Relaxed structures from a DFT study of HCOOH adsorbed on bare amorphous InGaZnO4

They can include metastable forms and reference structures, such as a clean host or a free molecule. Learned potentials proposed many of the starting structures, and made any amorphous part.

A slab (CGa12H8In12O53Zn12), relaxed in r2SCAN+rVV10 with the first 49 atoms held:
98
Lattice="10.829 0 0 0.3179 10.7511 0 0 0 28" pbc="T T F"
H 6.159 1.301 5.038
H 9.985 6.903 5
O 6.706 1.677 5.732
H 1.831 8.44 5.737
O 10.09 6.826 5.95
H 6.772 5.285 6.134
O 8.868 9.608 6.05
O 2.513 8.651 6.381
H 3.297 10.146 6.561
Zn 3.717 7.121 6.902
Zn 6.086 3.032 7.03
O 6.423 4.947 6.963
O 2.601 5.678 7.016
In 7.698 0.346 7.124
Zn 0.766 6.134 7.088
Ga 9.493 8.29 7.071
O 3.888 10.652 7.162
O 5.386 7.717 7.442
O 4.489 2.702 8.114
O 0.259 7.92 8.051
O 1.716 3.176 8.243
Zn 1.709 9.127 8.236
Ga 4.83 9.322 8.173
O 7.258 2.042 8.269
In 2.622 1.39 8.402
H 9.552 5.044 8.396
O 10.501 5.272 8.447
O 8.415 7.617 8.45
O 6.345 10.305 8.376
In 3.377 4.463 8.578
In 6.727 6.307 8.645
O 9.246 10.389 8.787
O 0.994 0.127 8.881
O 3.435 8.629 9.243
In 5.629 1.426 9.6
O 8.09 4.944 9.619
O 4.987 5.459 9.582
Ga 10.218 0.599 9.681
O 9.913 2.411 9.734
Zn 8.079 2.971 9.749
In 10.23 7.105 9.838
In 7.68 9.351 9.783
In 0.573 3.853 9.89
O 3.678 0.929 10.12
O 2.184 5.177 10.183
Zn 4.381 7.154 10.381
O 6.287 7.765 10.385
O 6.467 2.804 10.964
Zn 2.419 8.977 10.968
O 6.548 0.064 11.003
O 0.606 8.393 10.981
Zn 5.706 4.563 11.248
O 10.431 5.522 11.195
O 8.827 8.294 11.185
Ga 8.696 4.998 11.424
O 9.929 0.297 11.528
O 1.495 2.593 11.48
Ga 2.881 1.327 11.752
O 3.216 7.29 11.924
Ga 7.114 7.514 12.12
Ga 10.227 9.249 12.065
O 2.511 10.442 12.121
In 2.316 5.373 12.222
O 7.144 5.654 12.162
O 9.017 3.412 12.305
O 4.201 4.476 12.481
In 10.652 2.01 12.628
In 6.357 1.139 12.683
O 4.298 1.645 12.929
O 5.773 8.382 13.211
O 8.348 7.818 13.562
Zn 3.952 7.87 13.663
Ga 4.697 3.29 13.753
O 1.178 4.696 13.836
O 6.513 2.886 13.933
O 10.648 9.586 13.862
Ga 8.264 3.389 14.023
Zn 1.986 10.373 13.959
O 1.333 1.465 14.075
O 7.438 10.621 14.24
Zn 8.997 0.107 14.414
O 9.368 1.943 14.385
Ga 7 8.86 14.51
O 2.495 8.712 14.665
O 4.119 6.233 14.795
Zn 0.783 8.083 14.838
O 8.845 4.939 14.853
Ga 8.548 6.797 15.101
In 1.836 3.059 15.206
Ga 10.733 5.083 15.205
O 3.871 3.252 15.389
O 10.4 6.877 15.504
H 4.133 4.114 16.009
C 4.39 6.239 16.036
O 7.314 7.809 15.973
O 0.536 3.949 16.428
H 4.6 7.2 16.529
O 4.445 5.21 16.741

A slab (CGa12H8In12O53Zn12), relaxed in r2SCAN+rVV10 with the first 49 atoms held:
98
Lattice="10.829 0 0 0.3179 10.7511 0 0 0 28" pbc="T T F"
H 6.159 1.301 5.038
H 9.985 6.903 5
O 6.706 1.677 5.732
H 1.831 8.44 5.737
O 10.09 6.826 5.95
H 6.772 5.285 6.134
O 8.868 9.608 6.05
O 2.513 8.651 6.381
H 3.297 10.146 6.561
Zn 3.717 7.121 6.902
Zn 6.086 3.032 7.03
O 6.423 4.947 6.963
O 2.601 5.678 7.016
In 7.698 0.346 7.124
Zn 0.766 6.134 7.088
Ga 9.493 8.29 7.071
O 3.888 10.652 7.162
O 5.386 7.717 7.442
O 4.489 2.702 8.114
O 0.259 7.92 8.051
O 1.716 3.176 8.243
Zn 1.709 9.127 8.236
Ga 4.83 9.322 8.173
O 7.258 2.042 8.269
In 2.622 1.39 8.402
H 9.552 5.044 8.396
O 10.501 5.272 8.447
O 8.415 7.617 8.45
O 6.345 10.305 8.376
In 3.377 4.463 8.578
In 6.727 6.307 8.645
O 9.246 10.389 8.787
O 0.994 0.127 8.881
O 3.435 8.629 9.243
In 5.629 1.426 9.6
O 8.09 4.944 9.619
O 4.987 5.459 9.582
Ga 10.218 0.599 9.681
O 9.913 2.411 9.734
Zn 8.079 2.971 9.749
In 10.23 7.105 9.838
In 7.68 9.351 9.783
In 0.573 3.853 9.89
O 3.678 0.929 10.12
O 2.184 5.177 10.183
Zn 4.381 7.154 10.381
O 6.287 7.765 10.385
O 6.467 2.804 10.964
Zn 2.419 8.977 10.968
O 6.557 0.068 10.999
O 0.608 8.432 10.953
O 10.429 5.518 11.191
O 8.834 8.289 11.176
Zn 5.694 4.554 11.286
Ga 8.698 4.987 11.424
O 9.971 0.307 11.531
O 1.494 2.473 11.451
Ga 2.921 1.27 11.786
O 3.229 7.319 11.915
Ga 7.117 7.512 12.121
Ga 10.213 9.258 12.058
In 2.365 5.401 12.222
O 7.156 5.655 12.162
O 9.026 3.401 12.33
O 2.848 10.276 12.285
O 4.256 4.575 12.594
In 6.394 1.167 12.677
In 10.642 2.023 12.667
O 4.343 1.686 12.896
O 5.776 8.393 13.232
Zn 3.887 8.461 13.374
O 8.344 7.832 13.555
Ga 4.691 3.293 13.84
O 1.212 4.742 13.811
O 10.705 9.583 13.814
O 6.526 2.899 13.926
Ga 8.25 3.419 14.04
Zn 1.878 10.409 14.001
O 1.301 1.496 14.088
O 7.489 10.635 14.198
O 9.355 1.986 14.499
Ga 7.024 8.896 14.518
Zn 9.045 0.054 14.613
O 2.513 8.737 14.679
O 8.839 4.976 14.836
Zn 0.796 8.091 14.84
Ga 10.737 5.079 15.148
Ga 8.571 6.834 15.111
In 1.953 3.115 15.212
O 3.901 3.339 15.43
O 10.426 6.871 15.493
O 7.36 7.865 15.984
H 9.585 1.997 16.098
O 0.461 3.862 16.323
O 9.855 10.387 16.518
O 9.546 1.807 17.108
C 9.551 0.547 17.357
H 9.578 0.308 18.424

A slab (CGa12H8In12O53Zn12), relaxed in r2SCAN+rVV10 with the first 49 atoms held:
98
Lattice="10.829 0 0 0.3179 10.7511 0 0 0 28" pbc="T T F"
H 6.159 1.301 5.038
H 9.985 6.903 5
O 6.706 1.677 5.732
H 1.831 8.44 5.737
O 10.09 6.826 5.95
H 6.772 5.285 6.134
O 8.868 9.608 6.05
O 2.513 8.651 6.381
H 3.297 10.146 6.561
Zn 3.717 7.121 6.902
Zn 6.086 3.032 7.03
O 6.423 4.947 6.963
O 2.601 5.678 7.016
In 7.698 0.346 7.124
Zn 0.766 6.134 7.088
Ga 9.493 8.29 7.071
O 3.888 10.652 7.162
O 5.386 7.717 7.442
O 4.489 2.702 8.114
O 0.259 7.92 8.051
O 1.716 3.176 8.243
Zn 1.709 9.127 8.236
Ga 4.83 9.322 8.173
O 7.258 2.042 8.269
In 2.622 1.39 8.402
H 9.552 5.044 8.396
O 10.501 5.272 8.447
O 8.415 7.617 8.45
O 6.345 10.305 8.376
In 3.377 4.463 8.578
In 6.727 6.307 8.645
O 9.246 10.389 8.787
O 0.994 0.127 8.881
O 3.435 8.629 9.243
In 5.629 1.426 9.6
O 8.09 4.944 9.619
O 4.987 5.459 9.582
Ga 10.218 0.599 9.681
O 9.913 2.411 9.734
Zn 8.079 2.971 9.749
In 10.23 7.105 9.838
In 7.68 9.351 9.783
In 0.573 3.853 9.89
O 3.678 0.929 10.12
O 2.184 5.177 10.183
Zn 4.381 7.154 10.381
O 6.287 7.765 10.385
O 6.467 2.804 10.964
Zn 2.419 8.977 10.968
O 6.569 0.066 11.009
O 0.622 8.399 11
O 10.428 5.526 11.188
O 8.842 8.296 11.171
O 1.513 2.429 11.294
Zn 5.712 4.561 11.28
Ga 8.696 5.006 11.42
O 9.994 0.278 11.541
Ga 2.918 1.268 11.823
O 3.24 7.31 11.924
Ga 7.147 7.526 12.123
Ga 10.223 9.235 12.081
In 2.393 5.372 12.228
O 7.162 5.676 12.167
O 9.004 3.408 12.281
O 2.948 10.213 12.312
In 10.679 2.102 12.556
O 4.291 4.57 12.593
In 6.406 1.177 12.676
O 4.365 1.68 12.914
Zn 3.956 8.559 13.247
O 5.843 8.393 13.258
O 8.416 7.839 13.547
O 1.227 4.61 13.743
O 1.461 1.529 13.783
O 6.565 2.881 13.945
Ga 4.715 3.303 13.854
O 10.753 9.573 13.877
Ga 8.308 3.376 14.033
Zn 1.872 10.434 13.995
O 7.511 10.621 14.231
Zn 9.063 0.122 14.394
O 9.453 1.945 14.353
Ga 7.082 8.865 14.563
O 2.607 8.755 14.71
O 8.927 4.929 14.812
Zn 0.902 8.037 14.842
Ga 10.839 4.965 15.12
Ga 8.685 6.787 15.067
In 1.996 2.855 15.305
O 3.929 3.334 15.436
O 10.548 6.791 15.435
H 3.57 9.297 15.645
O 7.51 7.822 15.993
O 4.387 9.847 16.049
O 2.523 0.696 16.148
C 3.691 0.312 16.284
O 0.539 3.774 16.328
H 4.487 0.993 16.601

A slab (CGa12H8In12O53Zn12), relaxed in r2SCAN+rVV10 with the first 49 atoms held:
98
Lattice="10.829 0 0 0.3179 10.7511 0 0 0 28" pbc="T T F"
H 6.159 1.301 5.038
H 9.985 6.903 5
O 6.706 1.677 5.732
H 1.831 8.44 5.737
O 10.09 6.826 5.95
H 6.772 5.285 6.134
O 8.868 9.608 6.05
O 2.513 8.651 6.381
H 3.297 10.146 6.561
Zn 3.717 7.121 6.902
Zn 6.086 3.032 7.03
O 6.423 4.947 6.963
O 2.601 5.678 7.016
In 7.698 0.346 7.124
Zn 0.766 6.134 7.088
Ga 9.493 8.29 7.071
O 3.888 10.652 7.162
O 5.386 7.717 7.442
O 4.489 2.702 8.114
O 0.259 7.92 8.051
O 1.716 3.176 8.243
Zn 1.709 9.127 8.236
Ga 4.83 9.322 8.173
O 7.258 2.042 8.269
In 2.622 1.39 8.402
H 9.552 5.044 8.396
O 10.501 5.272 8.447
O 8.415 7.617 8.45
O 6.345 10.305 8.376
In 3.377 4.463 8.578
In 6.727 6.307 8.645
O 9.246 10.389 8.787
O 0.994 0.127 8.881
O 3.435 8.629 9.243
In 5.629 1.426 9.6
O 8.09 4.944 9.619
O 4.987 5.459 9.582
Ga 10.218 0.599 9.681
O 9.913 2.411 9.734
Zn 8.079 2.971 9.749
In 10.23 7.105 9.838
In 7.68 9.351 9.783
In 0.573 3.853 9.89
O 3.678 0.929 10.12
O 2.184 5.177 10.183
Zn 4.381 7.154 10.381
O 6.287 7.765 10.385
O 6.467 2.804 10.964
Zn 2.419 8.977 10.968
O 0.602 8.459 10.904
O 6.559 0.06 11.018
O 10.427 5.532 11.195
O 8.813 8.289 11.217
Zn 5.684 4.547 11.29
O 1.5 2.457 11.423
Ga 8.699 4.983 11.424
O 9.957 0.313 11.502
Ga 2.934 1.266 11.805
O 3.231 7.316 11.923
Ga 10.229 9.28 12.033
Ga 7.092 7.494 12.101
In 2.364 5.394 12.232
O 7.152 5.653 12.164
O 9.036 3.416 12.326
O 2.877 10.255 12.292
In 10.652 1.998 12.646
O 4.257 4.564 12.603
In 6.456 1.198 12.677
O 4.385 1.676 12.887
O 5.743 8.358 13.264
Zn 3.817 8.464 13.407
O 8.275 7.796 13.6
Ga 4.703 3.276 13.848
O 1.22 4.731 13.828
O 10.706 9.608 13.762
O 6.555 2.911 13.936
O 1.393 1.512 14.014
Zn 1.887 10.415 14.006
Ga 8.308 3.36 14.061
O 7.54 10.66 14.258
O 9.383 1.902 14.387
Ga 7.019 8.957 14.432
Zn 9.123 0.062 14.804
O 2.488 8.77 14.755
O 8.878 4.938 14.865
Ga 8.637 6.767 15.049
Zn 0.684 8.334 15.089
In 1.957 3.082 15.233
Ga 10.803 5.088 15.2
O 3.911 3.329 15.434
O 10.418 6.878 15.552
O 7.382 7.879 15.987
O 10.315 9.828 16.326
O 0.528 3.891 16.387
H 7.781 8.412 16.74
C 9.835 9.507 17.487
O 8.656 9.297 17.746
H 10.594 9.415 18.281

A slab (CGa12H8In12O53Zn12), relaxed in r2SCAN+rVV10 with the first 49 atoms held:
98
Lattice="10.829 0 0 0.3179 10.7511 0 0 0 28" pbc="T T F"
H 6.159 1.301 5.038
H 9.985 6.903 5
O 6.706 1.677 5.732
H 1.831 8.44 5.737
O 10.09 6.826 5.95
H 6.772 5.285 6.134
O 8.868 9.608 6.05
O 2.513 8.651 6.381
H 3.297 10.146 6.561
Zn 3.717 7.121 6.902
Zn 6.086 3.032 7.03
O 6.423 4.947 6.963
O 2.601 5.678 7.016
In 7.698 0.346 7.124
Zn 0.766 6.134 7.088
Ga 9.493 8.29 7.071
O 3.888 10.652 7.162
O 5.386 7.717 7.442
O 4.489 2.702 8.114
O 0.259 7.92 8.051
O 1.716 3.176 8.243
Zn 1.709 9.127 8.236
Ga 4.83 9.322 8.173
O 7.258 2.042 8.269
In 2.622 1.39 8.402
H 9.552 5.044 8.396
O 10.501 5.272 8.447
O 8.415 7.617 8.45
O 6.345 10.305 8.376
In 3.377 4.463 8.578
In 6.727 6.307 8.645
O 9.246 10.389 8.787
O 0.994 0.127 8.881
O 3.435 8.629 9.243
In 5.629 1.426 9.6
O 8.09 4.944 9.619
O 4.987 5.459 9.582
Ga 10.218 0.599 9.681
O 9.913 2.411 9.734
Zn 8.079 2.971 9.749
In 10.23 7.105 9.838
In 7.68 9.351 9.783
In 0.573 3.853 9.89
O 3.678 0.929 10.12
O 2.184 5.177 10.183
Zn 4.381 7.154 10.381
O 6.287 7.765 10.385
O 6.467 2.804 10.964
Zn 2.419 8.977 10.968
O 0.604 8.437 10.95
O 6.562 0.07 10.996
O 10.434 5.535 11.196
O 8.824 8.286 11.217
Zn 5.705 4.562 11.295
O 1.504 2.475 11.421
Ga 8.698 5.005 11.418
O 9.986 0.304 11.532
Ga 2.913 1.264 11.79
O 3.204 7.314 11.907
Ga 10.22 9.265 12.048
Ga 7.098 7.538 12.135
In 2.364 5.391 12.227
O 7.172 5.678 12.178
O 9.031 3.42 12.296
O 2.837 10.269 12.293
In 10.67 2.05 12.639
O 4.264 4.588 12.599
In 6.358 1.167 12.672
O 4.327 1.702 12.892
O 5.725 8.341 13.168
Zn 3.859 8.477 13.373
O 8.215 7.911 13.648
Ga 4.684 3.301 13.847
O 1.196 4.7 13.807
O 10.66 9.57 13.844
O 6.519 2.897 13.918
O 1.361 1.498 14.043
Ga 8.261 3.354 14.009
Zn 1.894 10.412 14.032
O 7.439 10.618 14.176
Zn 8.97 0.076 14.367
O 9.367 1.912 14.359
Ga 6.748 8.958 14.6
O 2.459 8.709 14.665
O 8.833 4.916 14.824
Zn 0.774 8.028 14.783
Ga 8.578 6.758 14.989
In 1.954 3.079 15.244
Ga 10.735 5.017 15.161
O 3.898 3.367 15.436
O 10.398 6.829 15.444
O 5.197 9.492 15.617
O 7.434 7.789 16.021
O 0.476 3.845 16.362
H 6.684 7.654 16.688
C 4.759 8.928 16.695
H 3.806 9.348 17.051
O 5.29 8.012 17.321

A slab (CGa12H8In12O53Zn12), relaxed in r2SCAN+rVV10 with the first 49 atoms held:
98
Lattice="10.829 0 0 0.3179 10.7511 0 0 0 28" pbc="T T F"
H 6.159 1.301 5.038
H 9.985 6.903 5
O 6.706 1.677 5.732
H 1.831 8.44 5.737
O 10.09 6.826 5.95
H 6.772 5.285 6.134
O 8.868 9.608 6.05
O 2.513 8.651 6.381
H 3.297 10.146 6.561
Zn 3.717 7.121 6.902
Zn 6.086 3.032 7.03
O 6.423 4.947 6.963
O 2.601 5.678 7.016
In 7.698 0.346 7.124
Zn 0.766 6.134 7.088
Ga 9.493 8.29 7.071
O 3.888 10.652 7.162
O 5.386 7.717 7.442
O 4.489 2.702 8.114
O 0.259 7.92 8.051
O 1.716 3.176 8.243
Zn 1.709 9.127 8.236
Ga 4.83 9.322 8.173
O 7.258 2.042 8.269
In 2.622 1.39 8.402
H 9.552 5.044 8.396
O 10.501 5.272 8.447
O 8.415 7.617 8.45
O 6.345 10.305 8.376
In 3.377 4.463 8.578
In 6.727 6.307 8.645
O 9.246 10.389 8.787
O 0.994 0.127 8.881
O 3.435 8.629 9.243
In 5.629 1.426 9.6
O 8.09 4.944 9.619
O 4.987 5.459 9.582
Ga 10.218 0.599 9.681
O 9.913 2.411 9.734
Zn 8.079 2.971 9.749
In 10.23 7.105 9.838
In 7.68 9.351 9.783
In 0.573 3.853 9.89
O 3.678 0.929 10.12
O 2.184 5.177 10.183
Zn 4.381 7.154 10.381
O 6.287 7.765 10.385
O 6.467 2.804 10.964
Zn 2.419 8.977 10.968
O 6.577 0.074 11.005
O 0.613 8.424 10.966
O 10.42 5.523 11.206
O 8.834 8.294 11.169
O 1.521 2.46 11.337
Zn 5.696 4.55 11.294
Ga 8.679 5.01 11.414
O 9.983 0.293 11.52
Ga 2.934 1.259 11.821
O 3.266 7.295 11.949
Ga 7.136 7.53 12.123
Ga 10.207 9.25 12.073
In 2.42 5.358 12.224
O 7.142 5.674 12.167
O 8.976 3.402 12.274
O 2.99 10.208 12.268
In 10.655 2.065 12.544
O 4.285 4.537 12.63
In 6.463 1.174 12.685
O 4.395 1.655 12.911
Zn 3.977 8.51 13.347
O 5.889 8.486 13.261
O 8.429 7.797 13.529
O 1.461 1.435 13.766
O 1.228 4.534 13.756
O 10.756 9.569 13.807
Ga 4.679 3.247 13.888
Zn 1.894 10.333 13.911
O 6.548 2.886 13.987
Ga 8.287 3.392 14.021
O 7.75 10.692 14.191
O 9.56 2.107 14.436
Ga 7.211 8.972 14.497
O 2.597 8.735 14.693
Zn 9.3 0.218 14.759
O 8.896 4.964 14.819
Ga 10.782 5.077 14.922
Zn 0.867 8.129 14.874
Ga 8.66 6.845 15.101
In 1.898 2.734 15.271
O 3.788 3.305 15.431
O 10.533 6.823 15.435
O 7.537 7.952 15.987
O 0.523 3.982 16.325
O 10.686 10.534 16.4
H 10.66 3.454 16.739
O 1.233 1.251 16.757
C 0.513 0.262 17.038
H 1.088 10.488 17.973
